Relaxed crystal structures

AlTaO4 (Cmmm), relaxed in HSE06:
{"group": "Cmmm", "cell": {"a": 6.37, "b": 6.498, "c": 2.985}, "sites": [["Al", "2a", 0, 0, 0], ["Ta", "2c", 0.5, 0, 0.5], ["O", "4h", 0.1917, 0, 0.5], ["O", "4i", 0, 0.2996, 0]]}
